Relaxed point defects in SnTi2O6 (Pnnm)

Each is one defect in a periodic cell, named by the atoms that it adds and removes. Nearby atoms may have rearranged, and its site needn't be the most stable one. Unless it was free, the lattice is the bulk crystal's, which may come from another functional.

Sn in place of one O atom (O83Sn15Ti28, charge +4), loosely relaxed in r2SCAN:
126
Lattice="0 -9.3121 -3.0334 0 4.6561 -9.1002 13.9766 -4.6561 3.0334" pbc="T T T"
O 1.021 -5.626 -10.57
O 5.51 -5.513 -10.618
Ti 2.675 -2.205 -10.441
O 10.745 -7.898 -9.101
O 3.257 -6.087 -9.112
O 7.947 -6.038 -9.089
Ti 4.643 -4.674 -9.052
Sn 0.022 -4.601 -9.123
O 6.012 -3.273 -9.092
O 1.502 -3.122 -9.139
O 1.437 1.492 -9.116
O 3.297 -1.357 -8.987
O 13.103 -8.401 -7.723
Ti 2.309 -7.012 -7.668
O 8.471 -8.439 -7.586
Sn 6.978 -7 -7.583
O 0.968 -5.588 -7.607
O 10.227 -5.591 -7.596
O 5.527 -5.503 -7.59
O 8.459 -3.798 -7.599
O 3.74 -3.73 -7.588
Ti 11.399 -2.384 -7.629
Sn 7.013 -2.32 -7.593
O 0.945 -0.949 -7.58
O 5.547 -0.851 -7.578
O 10.175 -0.933 -7.6
O 3.767 0.912 -7.587
Ti 2.463 2.292 -7.604
Ti 11.46 -6.972 -7.526
O 12.957 -3.643 -7.51
Ti 2.291 -2.354 -7.498
O 3.3 -6.016 -6.179
Ti 9.357 -9.355 -6.077
O 6.012 -7.938 -6.068
O 10.741 -7.924 -6.078
O 12.51 -6.163 -6.092
O 7.919 -6.046 -6.067
Sn 13.951 -4.68 -6.073
Ti 4.648 -4.54 -6.084
O 6.045 -3.258 -6.068
O 10.632 -3.304 -6.066
O 12.246 -1.572 -6.051
O 3.247 -1.409 -6.076
O 7.957 -1.375 -6.068
Sn 13.868 -0.6 -6.065
Ti 4.632 0.023 -6.057
O 1.482 1.438 -6.085
O 6.014 1.393 -6.076
O 1.501 -7.774 -6.032
Ti 9.301 -4.705 -6.027
O 1.474 -3.213 -6.036
Ti 9.343 -0.01 -6.047
Ti 2.67 -6.865 -4.729
O 8.463 -8.44 -4.553
O 13.022 -8.369 -4.554
Sn 6.969 -6.993 -4.551
O 10.215 -5.587 -4.552
O 5.48 -5.537 -4.552
O 3.748 -3.737 -4.553
O 12.981 -3.716 -4.554
O 5.521 -0.868 -4.554
O 3.736 0.899 -4.552
O 10.247 -10.216 -4.544
O 3.732 -8.381 -4.545
Ti 11.618 -7.002 -4.52
O 8.448 -3.803 -4.534
Ti 11.462 -2.48 -4.511
Sn 7.009 -2.318 -4.548
Ti 2.411 -2.23 -4.533
O 10.186 -0.95 -4.533
O 0.977 -0.915 -4.54
O 0.93 -5.582 -4.449
Ti 9.356 -9.284 -3.083
Ti 4.657 -4.62 -3.068
O 12.489 -1.453 -3.062
Ti 4.647 0.005 -3.069
O 12.521 -10.814 -3.006
O 7.963 -10.677 -3.03
Sn 13.969 -9.352 -3.031
Ti 4.665 -9.331 -3.026
O 6.014 -7.941 -3.035
O 10.722 -7.883 -3.04
Sn 0.375 -7.195 -3.029
O 3.219 -6.111 -3.036
O 12.476 -6.083 -3.049
O 7.929 -6.044 -3.03
Ti 9.326 -4.708 -3.019
Sn 13.958 -4.645 -3.03
O 6.025 -3.269 -3.029
O 10.714 -3.269 -2.97
O 1.523 -3.121 -3.038
O 3.291 -1.415 -3.027
O 7.943 -1.367 -3.03
Sn 0.02 0.044 -3.012
Ti 11.439 -11.657 -1.57
O 12.99 -8.297 -1.601
O 0.931 -5.569 -1.613
O 1.034 -0.95 -1.555
Sn 7.003 -11.618 -1.514
O 10.238 -10.24 -1.508
O 8.453 -8.452 -1.519
O 3.73 -8.377 -1.529
Sn 6.973 -7.001 -1.515
Ti 11.593 -6.9 -1.518
O 10.208 -5.567 -1.511
O 5.486 -5.546 -1.52
O 3.746 -3.768 -1.514
O 8.444 -3.785 -1.518
O 13.035 -3.686 -1.498
Ti 2.48 -2.37 -1.507
Sn 7.001 -2.3 -1.513
Ti 11.681 -2.268 -1.548
O 5.508 -0.859 -1.511
O 13.103 -13.056 -1.376
O 10.712 -7.921 -0.052
O 12.63 -10.747 0.007
Ti 9.28 -9.299 -0.02
Sn 13.91 -8.965 0.003
O 12.487 -6.112 0.028
O 7.934 -6.023 -0.02
Ti 4.738 -4.638 0.019
Ti 9.294 -4.63 -0.005
O 6.039 -3.254 -0.001
O 10.736 -3.261 0.011
O 3.274 -1.431 0.008
O 8.461 -3.775 1.524

Sn in place of one O atom (O83Sn15Ti28, charge +6), loosely relaxed in r2SCAN:
126
Lattice="0 -9.3121 -3.0334 0 4.6561 -9.1002 13.9766 -4.6561 3.0334" pbc="T T T"
O 1.104 -5.622 -10.572
Ti 2.722 -2.214 -10.376
O 1.543 -3.136 -9.152
O 10.804 -7.915 -9.105
O 3.287 -6.113 -9.116
O 7.944 -6.006 -9.089
Ti 4.694 -4.682 -9.059
Sn 0.081 -4.619 -9.122
O 6.032 -3.278 -9.092
O 1.431 1.477 -9.138
O 3.326 -1.361 -8.949
O 13.313 -8.4 -7.815
Ti 2.352 -7.028 -7.706
O 8.507 -8.416 -7.597
Sn 6.999 -6.996 -7.586
O 0.983 -5.62 -7.597
O 10.155 -5.586 -7.573
O 5.548 -5.507 -7.59
O 8.479 -3.753 -7.6
O 3.761 -3.742 -7.592
Ti 11.37 -2.379 -7.608
Sn 7.022 -2.309 -7.592
O 0.944 -0.985 -7.586
O 5.562 -0.863 -7.565
O 3.797 0.889 -7.597
Ti 2.517 2.259 -7.604
Ti 11.347 -6.924 -7.512
O 13.002 -3.603 -7.455
Ti 2.308 -2.384 -7.461
O 3.338 -6.016 -6.217
Ti 9.37 -9.378 -6.079
O 6.032 -7.952 -6.079
O 10.749 -7.936 -6.071
O 12.5 -6.174 -6.133
O 7.901 -6.018 -6.059
Sn 13.953 -4.723 -6.068
Ti 4.668 -4.531 -6.098
O 6.075 -3.273 -6.064
O 10.657 -3.305 -6.068
O 3.255 -1.436 -6.08
O 7.964 -1.362 -6.064
Sn 13.949 -0.77 -6.082
O 1.508 1.419 -6.105
O 6.037 1.385 -6.078
O 1.548 -7.782 -6.027
Ti 9.283 -4.695 -5.982
O 1.497 -3.279 -6.018
O 12.214 -1.5 -6.047
Ti 4.662 0.024 -6.044
Ti 9.349 -0.017 -6.034
Ti 2.717 -6.871 -4.797
O 3.742 -8.406 -4.555
O 8.47 -8.428 -4.567
O 13.054 -8.372 -4.578
Sn 6.968 -6.997 -4.553
O 10.219 -5.582 -4.558
O 3.755 -3.766 -4.551
O 13.007 -3.705 -4.563
O 1.003 -0.935 -4.556
O 5.529 -0.885 -4.561
O 3.748 0.88 -4.554
O 10.257 -10.212 -4.544
Ti 11.637 -7.023 -4.511
O 5.449 -5.581 -4.54
O 8.466 -3.782 -4.514
Ti 11.48 -2.488 -4.508
Sn 7.018 -2.316 -4.545
Ti 2.442 -2.242 -4.529
O 10.183 -0.964 -4.529
O 0.888 -5.726 -4.393
Ti 9.338 -9.268 -3.114
O 12.481 -6.071 -3.059
Ti 4.679 -4.628 -3.076
O 12.517 -1.431 -3.083
Ti 4.679 -0.007 -3.058
O 12.51 -10.822 -2.977
O 7.959 -10.661 -3.039
Sn 13.965 -9.386 -3.044
Ti 4.687 -9.332 -3.026
O 6.031 -7.96 -3.037
O 10.744 -7.88 -3.045
Sn 0.067 -7.05 -3.045
O 3.115 -6.227 -3.038
O 7.928 -6.034 -3.037
Ti 9.335 -4.723 -3.009
Sn 13.974 -4.65 -3.035
O 6.03 -3.295 -3.031
O 10.748 -3.268 -2.96
O 1.562 -3.16 -3.033
O 3.324 -1.449 -3.036
O 7.937 -1.359 -3.03
Sn 0.081 0.032 -3.026
O 0.882 -5.715 -1.684
Ti 11.329 -11.607 -1.596
O 13.024 -8.285 -1.648
Ti 11.703 -2.275 -1.56
O 1.132 -0.93 -1.569
Sn 7.026 -11.613 -1.513
O 5.525 -10.182 -1.52
O 10.169 -10.235 -1.529
O 3.739 -8.403 -1.527
O 8.465 -8.413 -1.523
Sn 6.972 -6.992 -1.522
Ti 11.598 -6.878 -1.518
O 5.457 -5.59 -1.533
O 10.218 -5.574 -1.504
O 3.757 -3.816 -1.51
O 8.462 -3.781 -1.528
O 13.08 -3.671 -1.488
Ti 2.548 -2.394 -1.506
Sn 7.012 -2.307 -1.517
O 5.517 -0.876 -1.516
O 13.292 -13.049 -1.311
O 10.76 -7.933 -0.055
O 12.443 -10.581 0.004
Ti 9.242 -9.239 -0.018
Sn 13.874 -8.842 0.007
O 12.542 -6.112 0.032
O 7.917 -5.993 -0.026
Ti 4.783 -4.653 0.028
Ti 9.282 -4.624 -0.002
O 6.073 -3.274 0
O 10.747 -3.266 -0.016
O 3.311 -1.467 0.003
O 10.171 -5.598 1.482
O 8.501 -3.749 1.53

Sn in place of one O atom (O83Sn15Ti28, charge +5, atomic moments summing to 0.7 μB), loosely relaxed in r2SCAN:
126
Lattice="0 -9.3121 -3.0334 0 4.6561 -9.1002 13.9766 -4.6561 3.0334" pbc="T T T"
O 1.074 -5.614 -10.575
Ti 2.699 -2.209 -10.41
O 10.771 -7.91 -9.102
O 3.28 -6.102 -9.116
O 7.953 -6.029 -9.09
Ti 4.68 -4.679 -9.059
Sn 0.054 -4.611 -9.123
O 6.028 -3.276 -9.093
O 1.524 -3.128 -9.149
O 1.434 1.491 -9.131
O 3.32 -1.366 -8.973
O 13.193 -8.403 -7.767
Ti 2.337 -7.022 -7.69
O 8.49 -8.433 -7.592
Sn 6.991 -7.003 -7.587
O 0.984 -5.604 -7.605
O 10.207 -5.593 -7.589
O 5.543 -5.506 -7.592
O 8.476 -3.78 -7.604
O 3.755 -3.739 -7.592
Ti 11.383 -2.393 -7.616
Sn 7.026 -2.315 -7.594
O 0.954 -0.966 -7.585
O 5.561 -0.859 -7.574
O 3.786 0.896 -7.597
Ti 2.503 2.275 -7.604
Ti 11.42 -6.949 -7.519
O 12.985 -3.629 -7.491
Ti 2.303 -2.373 -7.48
O 3.326 -6.021 -6.194
Ti 9.37 -9.37 -6.077
O 6.025 -7.946 -6.075
O 10.754 -7.935 -6.078
O 12.513 -6.169 -6.109
O 7.917 -6.037 -6.068
Sn 13.957 -4.7 -6.069
Ti 4.662 -4.533 -6.093
O 6.065 -3.266 -6.069
O 10.648 -3.309 -6.068
O 12.232 -1.545 -6.051
O 3.256 -1.425 -6.082
O 7.965 -1.372 -6.066
Sn 13.915 -0.697 -6.077
O 1.499 1.431 -6.098
O 6.028 1.387 -6.081
O 1.527 -7.775 -6.031
Ti 9.3 -4.708 -5.999
O 1.489 -3.248 -6.028
Ti 4.65 0.02 -6.048
Ti 9.349 -0.013 -6.038
Ti 2.695 -6.867 -4.762
O 8.472 -8.436 -4.561
O 13.042 -8.373 -4.566
Sn 6.975 -6.997 -4.555
O 10.222 -5.589 -4.557
O 3.757 -3.752 -4.555
O 12.998 -3.711 -4.559
O 5.53 -0.877 -4.56
O 3.746 0.887 -4.556
O 10.256 -10.218 -4.545
O 3.741 -8.394 -4.55
Ti 11.632 -7.016 -4.513
O 5.474 -5.559 -4.549
O 8.462 -3.798 -4.529
Ti 11.475 -2.485 -4.506
Sn 7.018 -2.321 -4.547
Ti 2.431 -2.237 -4.531
O 10.189 -0.959 -4.532
O 0.996 -0.921 -4.548
O 0.913 -5.652 -4.423
Ti 9.353 -9.277 -3.098
O 12.486 -6.08 -3.054
Ti 4.672 -4.635 -3.076
O 12.506 -1.444 -3.074
Ti 4.668 -0.004 -3.06
O 12.522 -10.821 -2.994
O 7.966 -10.672 -3.036
Sn 13.973 -9.373 -3.042
Ti 4.678 -9.328 -3.026
O 6.029 -7.951 -3.038
O 10.738 -7.886 -3.045
Sn 0.247 -7.15 -3.036
O 3.184 -6.154 -3.038
O 7.935 -6.042 -3.036
Ti 9.336 -4.718 -3.008
Sn 13.973 -4.65 -3.037
O 6.03 -3.284 -3.031
O 10.735 -3.271 -2.965
O 1.545 -3.139 -3.036
O 3.314 -1.433 -3.034
O 7.946 -1.366 -3.032
Sn 0.051 0.041 -3.018
Ti 11.392 -11.634 -1.577
O 13.014 -8.296 -1.623
O 0.913 -5.64 -1.647
Ti 11.697 -2.273 -1.552
O 1.096 -0.931 -1.565
Sn 7.02 -11.618 -1.516
O 5.524 -10.175 -1.519
O 10.215 -10.242 -1.519
O 3.74 -8.39 -1.533
O 8.465 -8.439 -1.52
Sn 6.98 -6.999 -1.521
Ti 11.608 -6.891 -1.513
O 5.483 -5.568 -1.528
O 10.219 -5.574 -1.511
O 3.757 -3.795 -1.511
O 8.459 -3.786 -1.523
O 13.063 -3.68 -1.497
Ti 2.524 -2.386 -1.508
Sn 7.011 -2.306 -1.518
O 5.519 -0.866 -1.517
O 13.188 -13.055 -1.342
O 10.743 -7.932 -0.058
O 12.56 -10.686 0.004
Ti 9.265 -9.274 -0.016
Sn 13.905 -8.922 0.002
O 12.516 -6.11 0.026
O 7.934 -6.012 -0.025
Ti 4.771 -4.648 0.022
Ti 9.297 -4.63 0
O 6.06 -3.263 -0.003
O 10.751 -3.268 -0.001
O 3.303 -1.451 0.003
O 10.177 -5.599 1.49
O 8.483 -3.768 1.524
